Relaxed surfaces of Mg5SiAs2 (R-3m)

Miller indices refer to the conventional cell with roughly a = 4.3 Å, c = 31.1 Å. A slab's termination, or an adsorbate's site, needn't be the most stable one. Unless it was free, the lattice is the bulk crystal's, which may come from another functional.

A (0001) slab (8 As, 20 Mg and 4 Si atoms), relaxed in r2SCAN:
32
Lattice="4.3451 0 0 0 7.5259 0 0 0 35.0693" pbc="T T F"
Mg 0 0.08 7.965
As 2.173 6.354 8.669
As 0 2.461 8.755
Mg 0 4.888 9.449
Mg 2.173 1.418 9.657
Mg 2.173 6.322 11.388
Mg 0 2.473 11.472
Si 0 5.03 12.27
Si 2.173 1.256 12.43
Mg 2.173 3.791 13.245
Mg 0 7.513 13.3
Mg 0 5.018 15.121
Mg 2.173 1.265 15.176
As 2.173 3.792 15.966
As 0 7.51 16.009
Mg 2.173 6.253 17.508
Mg 0 2.527 17.561
As 2.173 1.27 19.061
As 0 4.989 19.104
Mg 2.173 3.763 19.949
Mg 0 7.515 19.893
Mg 2.173 1.267 21.769
Mg 0 4.99 21.825
Si 0 7.524 22.639
Si 2.173 3.75 22.799
Mg 2.173 6.307 23.597
Mg 0 2.458 23.681
Mg 0 7.363 25.412
Mg 2.173 3.892 25.621
As 2.173 6.319 26.315
As 0 2.426 26.4
Mg 2.173 1.174 27.105

A (0001) slab (4 As, 10 Mg and 2 Si atoms), relaxed in r2SCAN with the first 8 atoms held:
16
Lattice="4.3451 0 0 -2.1725 3.763 0 0 0 33.196" pbc="T T F"
As 2.173 1.254 11.72
Mg 0 0 13.27
As 0 2.509 14.82
Mg 2.173 1.254 15.661
Mg 0 2.509 17.535
Si 2.173 1.254 18.457
Mg 0 0 19.38
Mg 2.173 1.254 21.253
Mg 0 0 7.295
Si 0 2.509 8.051
Mg 2.173 1.254 9.014
Mg 0 2.509 10.874
As 0 0 22.087
Mg 0 2.509 23.617
As 2.173 1.254 25.253
Mg 0 0 25.817

A (10-14) slab (8 As, 20 Mg and 4 Si atoms), relaxed in r2SCAN:
32
Lattice="4.3451 0 0 0 11.5242 0 0 0 26.9172" pbc="T T F"
Mg 0 5.097 7.421
Mg 2.173 1.091 7.712
As 2.173 6.399 7.943
Si 0 2.495 8.197
Mg 0 8.383 8.714
As 2.173 10.215 8.811
Mg 2.173 3.841 9.07
Mg 0 11.512 9.596
Mg 2.173 6.594 10.577
Mg 0 2.727 10.969
As 0 7.909 11.362
Mg 2.173 9.948 11.695
Si 2.173 4.093 11.751
As 0 0.306 12.22
Mg 0 5.466 12.499
Mg 2.173 1.595 12.963
Mg 0 8.291 13.954
Mg 2.173 4.42 14.418
As 2.173 9.58 14.697
Si 0 5.793 15.166
Mg 0 11.463 15.223
As 2.173 1.977 15.555
Mg 2.173 7.159 15.948
Mg 0 3.292 16.34
Mg 2.173 9.898 17.321
Mg 0 6.045 17.848
As 0 11.195 18.106
Mg 2.173 1.503 18.203
Si 2.173 7.391 18.72
As 0 3.486 18.975
Mg 0 8.795 19.205
Mg 2.173 4.789 19.496
